Relaxed structures from a DFT study of interstitial F at the threading screw (c-type) dislocation in GaN (P63mc)

They can include metastable forms and reference structures, such as a clean host or a free molecule. Learned potentials proposed many of the starting structures, and made any amorphous part.

The defect in the dipole's cell (FGa336N336, charge -1), relaxed in r2SCAN:
673
Lattice="17.5781 -19.2567 2.5678 20.6375 19.2567 -2.5087 0 0 10.3674" pbc="T T T"
N 15.43 13.215 -1.398
N 16.985 10.5 -1.337
N 23.31 10.565 -1.3
N 24.893 13.329 -1.29
N 20.14 10.548 -1.239
N 18.55 13.306 -1.189
N 21.719 13.324 -1.16
N 23.289 16.092 -0.991
Ga 13.751 8.676 -0.912
Ga 26.521 8.728 -0.885
N 20.114 16.083 -0.95
Ga 15.367 11.397 -0.794
Ga 15.346 5.937 -0.652
Ga 24.921 5.991 -0.668
Ga 16.95 8.68 -0.677
Ga 23.328 8.729 -0.662
Ga 24.923 11.476 -0.73
Ga 20.136 8.714 -0.592
Ga 18.537 11.455 -0.617
Ga 21.729 11.471 -0.594
Ga 16.935 14.202 -0.578
Ga 18.546 5.953 -0.5
Ga 21.735 5.975 -0.502
Ga 20.123 14.214 -0.461
Ga 23.317 14.221 -0.509
N 4.253 3.238 -0.25
Ga 16.956 3.206 -0.318
Ga 20.148 3.219 -0.265
Ga 23.331 3.24 -0.327
Ga 18.509 16.959 -0.247
Ga 21.698 16.965 -0.227
Ga 12.198 0.456 0.026
Ga 15.387 0.462 0
Ga 18.572 0.466 0.015
Ga 21.746 0.479 0.028
Ga 24.894 0.508 0.014
N 32.834 3.248 -0.017
N 7.497 3.224 0.061
N 9.263 0.383 0.238
Ga 2.634 2.286 0.231
Ga 17.011 -2.286 0.331
Ga 23.395 -2.266 0.396
Ga 5.828 2.281 0.355
Ga 34.463 2.278 0.366
Ga 13.827 -2.286 0.487
N 9.053 5.941 0.506
N 31.225 5.967 0.468
Ga 26.588 -2.241 0.639
Ga 31.259 2.279 0.632
N 29.569 3.205 0.622
N 10.619 8.693 0.699
N 29.654 8.733 0.734
Ga 24.98 -5.022 0.789
N 8.947 -3.147 0.779
F 30.384 -1.13 0.813
N 10.739 3.206 0.812
Ga 32.876 5.032 0.841
N 7.428 -5.924 0.921
Ga 12.243 -5.025 0.912
Ga 10.633 -2.248 0.942
Ga 9.05 2.379 0.876
Ga 7.394 5.025 0.876
N 28.061 5.97 0.929
N 12.221 5.935 0.976
N 13.792 8.687 1.043
Ga 10.649 -7.771 1.142
Ga 26.558 -7.813 1.084
N 31.49 -3.397 1.138
N 26.483 8.734 1.071
Ga 28.123 -5.089 1.187
Ga 8.985 7.771 1.154
N 15.386 11.436 1.16
N 24.896 11.497 1.226
N 5.811 -3.166 1.317
Ga 29.704 5 1.306
N 15.371 5.913 1.305
N 24.897 5.962 1.286
N 16.963 8.681 1.277
N 23.309 8.725 1.292
N 18.547 11.465 1.338
Ga 29.735 -7.833 1.447
Ga 9.061 -4.987 1.365
N 13.8 3.13 1.444
N 26.501 3.183 1.357
Ga 10.582 5.016 1.395
N 20.135 8.707 1.362
N 21.72 11.482 1.359
N 16.964 14.229 1.377
N 23.303 14.252 1.446
Ga 7.476 -7.772 1.499
N 34.525 -3.178 1.511
Ga 29.769 -2.666 1.504
N 18.551 5.929 1.455
N 21.727 5.948 1.452
Ga 12.163 7.778 1.541
Ga 28.114 7.798 1.546
N 20.13 14.238 1.493
N 16.971 3.16 1.639
N 23.331 3.183 1.629
Ga 31.378 -5.186 1.694
N 7.162 -0.375 1.666
N 28.171 0.257 1.719
N 20.152 3.177 1.69
Ga 13.753 10.529 1.65
Ga 26.52 10.564 1.718
N 18.533 16.995 1.708
N 21.705 17.001 1.728
Ga 5.873 -5.033 1.786
N 4.165 -0.393 1.806
N 32.895 -0.371 1.845
Ga 26.529 5.052 1.822
Ga 15.347 7.776 1.845
Ga 15.357 13.263 1.845
Ga 7.394 -2.257 1.891
N 1.027 -0.41 1.851
N 36.078 -0.411 1.914
Ga 28.126 2.218 1.889
Ga 13.752 5.02 1.874
Ga 24.928 7.812 1.853
Ga 16.948 10.524 1.897
Ga 23.329 10.561 1.93
Ga 24.923 13.317 1.938
N 12.25 0.284 1.981
N 15.413 0.39 1.956
N 18.587 0.415 1.971
N 21.769 0.423 1.985
N 24.96 0.408 1.976
Ga 18.545 7.787 2.004
Ga 21.737 7.805 2.007
Ga 20.135 10.548 1.991
Ga 18.53 13.293 2.04
Ga 32.89 -2.301 2.119
Ga 12.23 2.213 2.059
Ga 16.951 5.036 2.105
Ga 23.34 5.058 2.094
Ga 21.725 13.304 2.069
N 18.619 -16.02 2.247
Ga 4.245 -2.282 2.188
N 2.627 2.35 2.187
Ga 20.147 5.048 2.172
Ga 23.313 16.057 2.236
N 15.413 -16.017 2.296
N 17.017 -2.339 2.286
N 20.208 -2.328 2.271
Ga 8.805 0.337 2.312
Ga 15.382 2.283 2.325
Ga 24.953 2.312 2.296
N 5.808 2.375 2.304
N 34.483 2.356 2.325
Ga 20.112 16.046 2.277
N 13.837 -2.364 2.439
N 23.407 -2.327 2.355
N 29.436 0.622 2.429
Ga 18.566 2.297 2.406
Ga 21.756 2.307 2.408
N 17.011 -13.282 2.5
N 20.218 -13.284 2.51
N 18.616 -5.071 2.491
N 21.813 -5.066 2.542
N 13.803 -13.274 2.649
N 18.614 -10.546 2.608
N 17.015 -7.809 2.634
N 20.216 -7.807 2.621
N 15.42 -5.081 2.589
N 26.622 -2.357 2.607
Ga 2.6 0.46 2.588
Ga 5.716 0.469 2.586
Ga 31.403 0.637 2.642
N 31.336 2.541 2.616
N 23.428 -13.294 2.693
N 15.411 -10.544 2.684
N 21.819 -10.549 2.686
N 25.007 -5.063 2.744
Ga 17.007 -0.456 2.708
Ga 20.184 -0.446 2.714
Ga 23.37 -0.432 2.746
Ga 34.487 0.45 2.668
Ga 37.657 0.454 2.661
Ga 17.019 -16.971 2.795
N 13.813 -7.815 2.798
N 23.415 -7.807 2.759
Ga 13.846 -0.463 2.759
Ga 26.57 -0.433 2.775
N 8.965 2.264 2.832
N 7.423 5.054 2.829
N 32.878 5.135 2.794
N 25.018 -10.557 2.92
N 12.199 -10.535 2.909
N 12.232 -5.092 2.864
N 10.678 -2.425 2.901
N 26.604 -7.804 3.04
Ga 18.618 -3.202 2.986
Ga 21.804 -3.191 3.025
Ga 4.205 3.209 2.977
Ga 15.421 -14.22 3.12
Ga 18.61 -14.221 3.058
Ga 21.795 -14.223 3.148
N 10.608 -7.77 3.099
N 28.201 -5.051 3.148
Ga 15.445 -3.212 3.073
Ga 10.717 -0.54 3.111
N 9.031 7.758 3.111
Ga 17.019 -11.468 3.237
Ga 20.204 -11.467 3.241
Ga 17.03 -5.96 3.209
Ga 20.211 -5.952 3.189
Ga 24.992 -3.177 3.199
Ga 32.944 3.258 3.216
Ga 15.433 -8.716 3.344
Ga 18.617 -8.712 3.26
Ga 21.799 -8.71 3.327
Ga 23.391 -5.949 3.317
N 9.008 -4.993 3.326
Ga 7.378 3.173 3.274
N 29.623 5.025 3.266
Ga 13.831 -11.462 3.385
Ga 23.385 -11.472 3.406
N 29.783 -7.809 3.404
Ga 13.853 -5.975 3.388
Ga 12.302 -3.243 3.369
N 29.865 -2.379 3.382
N 10.627 4.963 3.357
Ga 24.976 -8.716 3.543
N 7.431 -7.754 3.457
N 12.204 7.744 3.499
N 28.065 7.796 3.503
Ga 12.237 -8.707 3.571
Ga 26.558 -5.951 3.613
N 31.396 -5.083 3.645
N 13.788 10.52 3.605
Ga 10.646 -11.474 3.678
Ga 10.653 -5.936 3.729
N 5.841 -4.982 3.744
Ga 28.156 -3.193 3.709
Ga 8.979 5.918 3.73
Ga 31.284 5.934 3.688
N 26.484 10.566 3.674
N 7.426 -2.175 3.85
N 27.864 2.265 3.843
Ga 29.609 3.16 3.824
N 13.796 4.979 3.831
N 26.442 5.062 3.776
N 15.376 7.757 3.8
N 24.887 7.814 3.807
N 16.963 10.531 3.849
N 15.374 13.299 3.793
Ga 9.061 -8.698 3.902
Ga 28.149 -8.723 3.873
Ga 10.572 8.692 3.926
N 20.133 10.554 3.945
N 23.307 10.568 3.884
N 24.891 13.329 3.894
Ga 29.735 -5.973 4.037
Ga 9.077 -3.169 3.984
N 12.242 2.171 4.004
Ga 10.565 3.131 4.005
N 23.297 5.043 4.048
N 18.551 7.777 3.956
N 21.72 7.798 3.961
Ga 29.7 8.715 3.961
N 18.536 13.317 3.995
N 21.714 13.327 4.024
Ga 7.474 -5.933 4.148
N 32.961 -2.252 4.075
N 4.25 -2.235 4.144
Ga 29.718 -0.548 4.064
N 16.965 5.007 4.059
N 20.136 5.026 4.125
N 24.84 2.278 4.249
Ga 12.154 5.924 4.203
Ga 28.106 5.961 4.155
N 20.105 16.087 4.234
N 23.286 16.093 4.193
N 15.382 2.242 4.278
Ga 13.749 8.693 4.27
Ga 26.521 8.726 4.298
Ga 31.337 -3.254 4.352
N 18.554 2.262 4.36
N 21.714 2.273 4.362
Ga 15.341 11.452 4.383
Ga 5.891 -3.179 4.542
N 2.644 0.499 4.541
N 5.848 0.53 4.519
Ga 15.344 5.944 4.531
Ga 24.913 5.997 4.515
Ga 16.939 8.7 4.505
Ga 23.324 8.732 4.522
Ga 24.922 11.476 4.454
N 31.338 0.488 4.606
N 34.501 0.495 4.624
N 37.674 0.494 4.616
Ga 26.459 3.276 4.587
Ga 20.132 8.719 4.592
Ga 18.529 11.464 4.567
Ga 21.725 11.473 4.589
Ga 16.921 14.22 4.608
Ga 34.493 -3.217 4.733
N 13.776 -0.511 4.715
N 16.976 -0.493 4.663
N 20.154 -0.485 4.668
N 23.303 -0.484 4.7
N 26.368 -0.505 4.737
Ga 13.742 3.194 4.666
Ga 18.54 5.961 4.683
Ga 21.729 5.98 4.681
Ga 20.117 14.217 4.723
Ga 23.315 14.222 4.675
N 17.024 -16.915 4.752
N 18.602 -3.227 4.941
Ga 7.504 -0.409 4.904
N 4.252 3.237 4.934
Ga 16.952 3.209 4.865
Ga 20.138 3.223 4.918
Ga 23.31 3.244 4.856
Ga 18.5 16.964 4.936
N 18.613 -14.172 5.012
N 15.394 -3.232 5.029
N 21.805 -3.226 4.982
Ga 4.254 -0.453 5.04
Ga 27.958 0.514 4.959
Ga 21.693 16.965 4.957
N 15.419 -14.168 5.076
N 21.805 -14.169 5.102
N 20.215 -5.964 5.143
Ga 1.051 -0.461 5.08
Ga 32.882 -0.475 5.054
Ga 36.077 -0.468 5.138
N 10.464 -0.41 5.091
N 17.013 -11.435 5.191
N 20.213 -11.438 5.194
N 18.614 -8.7 5.213
N 17.009 -5.963 5.163
N 25.013 -3.228 5.162
Ga 12.197 0.457 5.209
Ga 15.385 0.463 5.184
Ga 18.567 0.468 5.199
Ga 21.734 0.482 5.213
Ga 24.866 0.516 5.199
N 7.495 3.223 5.245
N 32.849 3.254 5.173
N 13.816 -11.416 5.339
N 15.411 -8.693 5.297
N 21.818 -8.707 5.281
N 13.797 -5.961 5.344
N 23.42 -5.969 5.274
N 12.167 -3.207 5.332
N 23.413 -11.453 5.359
N 9.262 0.382 5.421
Ga 2.633 2.286 5.415
Ga 15.437 -16.052 5.523
Ga 18.61 -16.049 5.476
N 12.199 -8.697 5.528
N 25.017 -8.724 5.499
Ga 17.009 -2.286 5.515
Ga 20.198 -2.28 5.5
Ga 5.827 2.281 5.539
N 10.605 -11.46 5.636
N 26.62 -5.963 5.569
Ga 23.385 -2.265 5.58
Ga 34.466 2.272 5.558
N 31.23 5.97 5.648
Ga 17.02 -13.297 5.729
Ga 20.198 -13.296 5.74
N 10.59 -5.934 5.688
Ga 18.615 -5.034 5.721
N 28.252 -3.165 5.662
Ga 13.825 -2.286 5.671
N 9.052 5.94 5.689
Ga 18.613 -10.542 5.838
N 28.197 -8.738 5.829
Ga 15.427 -5.039 5.82
Ga 21.801 -5.03 5.77
Ga 26.558 -2.236 5.816
Ga 31.264 2.291 5.765
N 29.561 3.218 5.781
Ga 13.851 -13.272 5.878
Ga 23.379 -13.306 5.92
Ga 15.432 -10.535 5.915
Ga 21.796 -10.545 5.916
N 9.018 -8.697 5.858
Ga 17.024 -7.787 5.865
Ga 20.208 -7.787 5.851
N 10.618 8.691 5.882
N 29.654 8.733 5.918
Ga 13.833 -7.791 6.027
Ga 23.392 -7.789 5.989
N 29.785 -5.964 5.989
Ga 24.98 -5.02 5.975
N 8.946 -3.147 5.963
N 10.738 3.205 5.996
Ga 32.88 5.036 6.028
Ga 24.98 -10.558 6.147
Ga 12.236 -10.546 6.135
N 7.427 -5.925 6.105
Ga 12.242 -5.025 6.095
Ga 10.633 -2.248 6.125
Ga 9.049 2.377 6.059
Ga 7.393 5.024 6.059
N 28.059 5.968 6.112
N 12.221 5.934 6.16
N 13.792 8.684 6.226
Ga 10.648 -7.772 6.326
Ga 26.569 -7.787 6.266
N 31.355 -3.154 6.299
Ga 8.984 7.769 6.336
N 26.482 8.734 6.254
N 15.39 11.428 6.335
Ga 28.152 -4.993 6.366
N 24.896 11.497 6.409
Ga 9.06 -4.987 6.549
N 5.809 -3.166 6.501
N 26.472 3.191 6.536
Ga 29.711 5.011 6.477
N 15.371 5.911 6.488
N 24.894 5.964 6.47
N 16.963 8.679 6.458
N 20.134 8.707 6.546
N 23.308 8.725 6.476
N 18.548 11.466 6.521
N 21.72 11.482 6.543
Ga 29.737 -7.795 6.631
N 13.8 3.129 6.628
Ga 10.582 5.015 6.578
N 18.55 5.928 6.637
N 21.726 5.949 6.636
N 16.967 14.233 6.563
N 23.304 14.252 6.63
Ga 7.475 -7.773 6.683
N 34.499 -3.161 6.695
Ga 29.735 -2.152 6.711
Ga 12.163 7.776 6.723
Ga 28.113 7.799 6.727
N 20.132 14.238 6.676
Ga 31.316 -5.022 6.847
N 7.161 -0.376 6.849
N 16.971 3.16 6.823
N 23.327 3.183 6.814
Ga 13.757 10.524 6.831
N 28.261 0.371 6.925
N 20.151 3.176 6.874
Ga 26.52 10.564 6.901
N 18.541 16.998 6.889
N 21.709 17.002 6.911
Ga 5.872 -5.034 6.969
N 1.02 -0.409 7.035
N 4.162 -0.393 6.99
N 32.873 -0.358 7.024
Ga 28.127 2.316 7.006
Ga 26.526 5.063 7.009
Ga 15.347 7.774 7.028
Ga 24.927 7.814 7.037
Ga 15.368 13.247 7.016
Ga 7.393 -2.257 7.075
N 36.063 -0.405 7.097
N 15.414 0.39 7.139
Ga 13.752 5.019 7.057
Ga 16.951 10.519 7.077
Ga 23.329 10.562 7.114
Ga 24.924 13.317 7.121
N 29.573 -0.238 7.182
N 12.25 0.284 7.165
N 18.59 0.415 7.155
N 21.778 0.423 7.17
N 24.988 0.414 7.165
Ga 12.23 2.212 7.243
Ga 18.545 7.785 7.186
Ga 21.736 7.805 7.191
Ga 20.135 10.548 7.175
Ga 18.533 13.293 7.224
Ga 32.879 -2.268 7.321
Ga 16.951 5.036 7.288
Ga 23.338 5.06 7.278
Ga 21.726 13.304 7.253
N 18.618 -16.021 7.432
Ga 4.242 -2.282 7.372
N 2.622 2.349 7.37
Ga 20.147 5.048 7.356
Ga 23.315 16.057 7.42
N 15.412 -16.019 7.481
N 17.018 -2.339 7.47
N 20.212 -2.328 7.456
N 23.418 -2.324 7.54
Ga 8.804 0.336 7.496
Ga 15.382 2.283 7.508
Ga 24.947 2.317 7.488
N 5.805 2.374 7.488
N 34.452 2.354 7.517
Ga 20.117 16.046 7.461
N 13.837 -2.364 7.623
Ga 18.566 2.296 7.591
Ga 21.755 2.308 7.594
N 17.011 -13.283 7.684
N 20.218 -13.284 7.694
N 18.617 -5.07 7.675
N 21.815 -5.064 7.725
N 31.234 2.507 7.742
N 13.806 -13.271 7.834
N 18.615 -10.545 7.791
N 17.016 -7.809 7.818
N 20.217 -7.806 7.805
N 15.42 -5.081 7.773
N 26.652 -2.342 7.792
Ga 2.597 0.46 7.772
Ga 5.714 0.469 7.77
Ga 37.648 0.455 7.846
Ga 31.361 0.62 7.798
N 23.427 -13.295 7.877
N 15.412 -10.543 7.868
N 21.819 -10.548 7.87
N 23.416 -7.805 7.944
N 25.012 -5.055 7.931
Ga 13.847 -0.463 7.943
Ga 17.009 -0.456 7.892
Ga 20.19 -0.446 7.898
Ga 23.386 -0.431 7.93
Ga 34.471 0.453 7.863
Ga 17.019 -16.972 7.981
N 13.814 -7.814 7.981
N 12.232 -5.092 8.047
Ga 26.614 -0.422 7.968
N 8.963 2.262 8.015
N 7.421 5.051 8.012
N 32.859 5.107 7.981
N 25.017 -10.559 8.103
N 12.201 -10.534 8.092
N 10.679 -2.426 8.085
Ga 18.61 -14.221 8.242
N 26.602 -7.81 8.221
Ga 18.621 -3.201 8.17
Ga 21.811 -3.189 8.209
Ga 4.202 3.208 8.16
Ga 15.422 -14.221 8.304
Ga 21.794 -14.224 8.332
N 10.608 -7.77 8.283
N 28.203 -5.073 8.324
Ga 15.446 -3.212 8.257
Ga 10.716 -0.54 8.294
N 9.028 7.751 8.294
Ga 17.02 -11.468 8.421
Ga 20.204 -11.467 8.425
Ga 18.617 -8.711 8.444
Ga 17.031 -5.959 8.393
Ga 20.213 -5.951 8.372
Ga 25.012 -3.167 8.387
Ga 32.872 3.218 8.393
N 29.63 5.052 8.442
Ga 15.434 -8.715 8.528
Ga 21.8 -8.709 8.511
Ga 23.394 -5.944 8.501
N 9.008 -4.993 8.509
Ga 7.376 3.171 8.457
N 10.626 4.959 8.54
Ga 13.832 -11.461 8.571
Ga 23.385 -11.473 8.588
N 7.431 -7.754 8.64
N 29.784 -7.816 8.587
Ga 13.854 -5.975 8.571
Ga 12.302 -3.243 8.552
Ga 24.975 -8.719 8.724
N 29.927 -2.447 8.669
N 12.203 7.735 8.682
N 28.066 7.804 8.684
Ga 12.238 -8.706 8.754
Ga 26.56 -5.959 8.786
N 31.412 -5.099 8.797
N 13.795 10.498 8.789
Ga 10.649 -11.471 8.86
Ga 10.654 -5.936 8.912
N 5.842 -4.982 8.928
Ga 28.209 -3.233 8.875
Ga 8.977 5.913 8.914
Ga 31.288 5.948 8.876
N 26.485 10.568 8.857
N 7.427 -2.175 9.034
N 27.939 2.287 8.953
Ga 29.618 3.223 9.048
N 13.797 4.975 9.015
N 26.455 5.057 8.962
N 15.38 7.747 8.984
N 24.891 7.81 8.991
Ga 9.061 -8.698 9.085
Ga 28.149 -8.726 9.054
N 18.56 7.765 9.139
N 21.725 7.793 9.144
Ga 10.569 8.678 9.11
Ga 29.702 8.719 9.145
Ga 29.751 -5.98 9.21
Ga 9.077 -3.169 9.167
N 12.242 2.169 9.188
Ga 10.564 3.128 9.188
N 16.969 5.003 9.243
N 23.304 5.039 9.231
Ga 7.475 -5.933 9.332
N 4.252 -2.235 9.328
N 32.969 -2.241 9.278
Ga 29.798 -0.63 9.327
N 20.142 5.02 9.309
Ga 28.107 5.975 9.342
N 24.877 2.281 9.439
Ga 12.153 5.918 9.388
N 15.384 2.241 9.462
N 18.56 2.26 9.545
N 21.73 2.272 9.547
Ga 31.396 -3.315 9.567
Ga 5.892 -3.179 9.725
N 2.647 0.5 9.724
N 5.849 0.531 9.702
N 31.392 0.574 9.721
N 16.98 -0.494 9.846
N 34.512 0.497 9.813
N 37.679 0.495 9.799
Ga 26.514 3.262 9.77
N 17.011 -16.914 9.937
Ga 34.505 -3.212 9.922
N 13.778 -0.512 9.899
N 20.162 -0.485 9.852
N 23.321 -0.483 9.881
N 26.418 -0.49 9.93
Ga 13.744 3.191 9.851
N 18.604 -3.227 10.125
Ga 7.505 -0.408 10.088
Ga 28.038 0.517 10.108
N 18.609 -14.174 10.196
N 15.396 -3.233 10.213
N 21.812 -3.224 10.165
Ga 4.255 -0.452 10.224
Ga 32.872 -0.449 10.244
N 15.412 -14.172 10.259
N 21.802 -14.171 10.285
N 17.009 -5.964 10.347
N 20.215 -5.964 10.327
N 25.03 -3.223 10.347
Ga 1.054 -0.461 10.263
Ga 36.084 -0.467 10.324
N 10.465 -0.41 10.275
N 17.011 -11.437 10.374
N 20.211 -11.439 10.378
N 18.613 -8.701 10.397
N 23.409 -11.458 10.542
N 13.811 -11.428 10.524
N 15.409 -8.697 10.482
N 21.816 -8.708 10.465
N 13.798 -5.961 10.527
N 23.419 -5.969 10.457
N 12.168 -3.207 10.516
Ga 15.418 -16.054 10.708
Ga 18.602 -16.05 10.66
N 12.2 -8.696 10.711
N 25.008 -8.736 10.68
N 26.599 -6.001 10.746
Ga 20.202 -2.28 10.683
N 10.608 -11.454 10.818
N 28.225 -3.28 10.841
Ga 17.015 -13.3 10.913
Ga 20.196 -13.297 10.923
N 10.59 -5.933 10.872
Ga 18.615 -5.034 10.905
Ga 18.61 -10.543 11.022
N 28.19 -8.756 11.011
N 9.019 -8.695 11.042
Ga 17.022 -7.789 11.048
Ga 20.207 -7.787 11.035
Ga 15.428 -5.039 11.003
Ga 21.802 -5.029 10.954
Ga 13.838 -13.29 11.061
Ga 23.376 -13.309 11.103
Ga 15.428 -10.541 11.098
Ga 21.794 -10.546 11.099
Ga 13.833 -7.791 11.211
Ga 23.391 -7.79 11.172
N 29.789 -6.011 11.172
Ga 24.975 -10.567 11.331
Ga 12.238 -10.543 11.319
